Relaxed surfaces of ZrSnNa2S4 (P2/c)

Miller indices refer to the conventional cell with roughly a = 7.0 Å, b = 7.8 Å, c = 6.8 Å, beta = 108.7°. A slab's termination, or an adsorbate's site, needn't be the most stable one. Unless it was free, the lattice is the bulk crystal's, which may come from another functional.

A (010) slab (8 Na, 16 S, 4 Sn and 4 Zr atoms), relaxed in r2SCAN+rVV10:
32
Lattice="6.7425 0 0 -2.3477 6.4654 0 0 0 29.0688" pbc="T T F"
Sn 1.686 0 7.66
Na 3.883 3.233 7.661
S 6.053 1.53 7.775
S 1.714 4.936 7.775
Zr 5.057 0 9.365
Na 0.512 3.233 9.55
S 2.819 1.398 9.553
S -1.795 5.067 9.553
S -0.497 1.393 11.442
S 1.52 5.072 11.442
Na 3.883 3.233 11.458
Zr 1.686 0 11.595
S 2.682 1.515 13.296
S -1.659 4.951 13.296
Sn 5.057 0 13.456
Na 0.512 3.233 13.545
Na 3.883 3.233 15.524
Sn 1.686 0 15.613
S 6.054 1.515 15.773
S 1.713 4.951 15.773
Zr 5.057 0 17.474
S 2.875 1.393 17.627
Na 0.512 3.233 17.61
S 4.891 5.072 17.627
S 6.19 1.398 19.516
Na 3.883 3.233 19.519
S 1.576 5.067 19.516
Zr 1.686 0 19.704
S 2.681 1.53 21.293
S -1.658 4.936 21.293
Sn 5.057 0 21.409
Na 0.512 3.233 21.408

A (011) slab (12 Na, 24 S, 6 Sn and 6 Zr atoms), relaxed in r2SCAN+rVV10:
48
Lattice="6.8785 0 0 2.3013 10.2046 0 0 0 28.7524" pbc="T T F"
S 1.453 0.627 7.586
Sn 7.349 3.255 7.609
Na 5.005 8.379 7.574
S 6.291 5.936 7.752
S 5.345 2.077 8.75
Na 4.031 4.989 8.855
S 2.653 7.558 8.85
Zr 8.894 10.038 9.056
S 1.627 4.113 9.835
Zr 7.413 6.506 9.807
Na 2.922 1.38 9.936
S 6.577 8.986 9.869
S 0.63 0.345 11.223
Sn 6.291 2.963 11.333
S 5.405 5.565 11.316
Na 4.024 7.964 11.261
S 8.358 6.937 12.419
Na 2.834 4.504 12.459
Sn 7.409 9.557 12.519
S 4.082 2.032 12.733
S 5.237 8.364 13.749
Na 1.754 0.976 13.838
Zr 6.328 6.073 13.754
S 7.24 3.589 13.865
S 4.216 5.012 14.888
Na 2.823 7.625 14.914
S 6.218 0.237 15.003
Zr 5.128 2.528 14.999
S 7.374 6.569 16.02
Sn 6.348 9.249 16.233
S 3.098 1.664 16.333
Na 1.743 4.097 16.293
S 6.05 3.036 17.436
Sn 5.165 5.638 17.419
Na 0.553 0.637 17.492
S 3.947 8.257 17.529
Na 1.656 7.221 18.816
Zr 4.042 2.096 18.946
S 2.95 4.488 18.918
S 7.18 9.82 18.884
Zr 4.863 8.767 19.696
S 1.924 1.043 19.902
Na 7.425 3.612 19.897
S 6.11 6.524 20.002
S 5.165 2.665 21
Sn 4.107 5.346 21.144
Na 6.45 0.222 21.178
S 3.124 7.974 21.167

A (021) slab (16 Na, 32 S, 8 Sn and 8 Zr atoms), relaxed in r2SCAN+rVV10:
64
Lattice="6.8785 0 0 -2.2759 14.9877 0 0 0 29.7141" pbc="T T F"
S 3.92 0.107 7.478
Na 2.702 2.424 8.115
Na -0.676 13.895 8.117
S 0.297 1.242 9.006
S 1.448 4.687 8.993
S 3.957 12.659 9.049
Zr 2.795 14.85 9.5
Sn 1.949 11.227 9.744
Sn 0.496 7.073 9.814
Zr -0.337 3.445 10.086
S 5.309 5.674 10.5
S 4.244 2.189 10.554
S 0.806 13.384 10.637
S -0.608 9.58 10.894
Na 1.68 0.726 11.392
Na -1.693 12.073 11.416
Na 2.905 4.571 11.457
Na 4.063 8.219 11.611
S 1.61 7.158 12.237
S 3.768 14.392 12.245
S 0.579 3.177 12.296
S 2.63 10.723 12.269
Zr 0.468 9.363 13.025
Sn 5.084 1.763 13.134
Zr 1.761 13.118 13.142
Sn -0.623 5.597 13.285
S 2.905 0.238 13.853
S -0.353 11.703 13.871
S 5.371 8.079 14.166
S 4.068 4.293 14.306
Na 4.039 10.396 14.821
Na -1.76 14.191 14.781
Na 1.76 2.881 14.933
Na 2.839 6.676 14.893
S 2.811 12.779 15.408
S 1.507 8.993 15.548
S 0.353 5.369 15.844
S 6.25 1.846 15.861
Sn 0.623 11.475 16.429
Sn 4.071 0.322 16.581
Zr 5.118 3.954 16.572
Zr -0.468 7.71 16.689
S 4.248 6.35 17.445
S -0.579 13.895 17.419
S 3.11 2.681 17.469
S 5.269 9.914 17.477
Na 2.816 8.853 18.103
Na 0.596 1.359 18.322
Na 1.693 4.999 18.299
Na 3.973 12.501 18.257
S 0.608 7.492 18.821
S 6.072 3.688 19.077
S 1.569 11.398 19.214
S 2.635 14.883 19.16
Zr 0.337 13.627 19.629
Sn -0.496 9.999 19.9
Sn 4.929 5.845 19.97
Zr 4.084 2.222 20.214
S 1.979 0.842 20.708
S 2.921 4.414 20.665
S -1.448 12.385 20.721
Na 0.676 3.177 21.598
Na 4.177 14.648 21.599
S 5.234 1.977 22.236
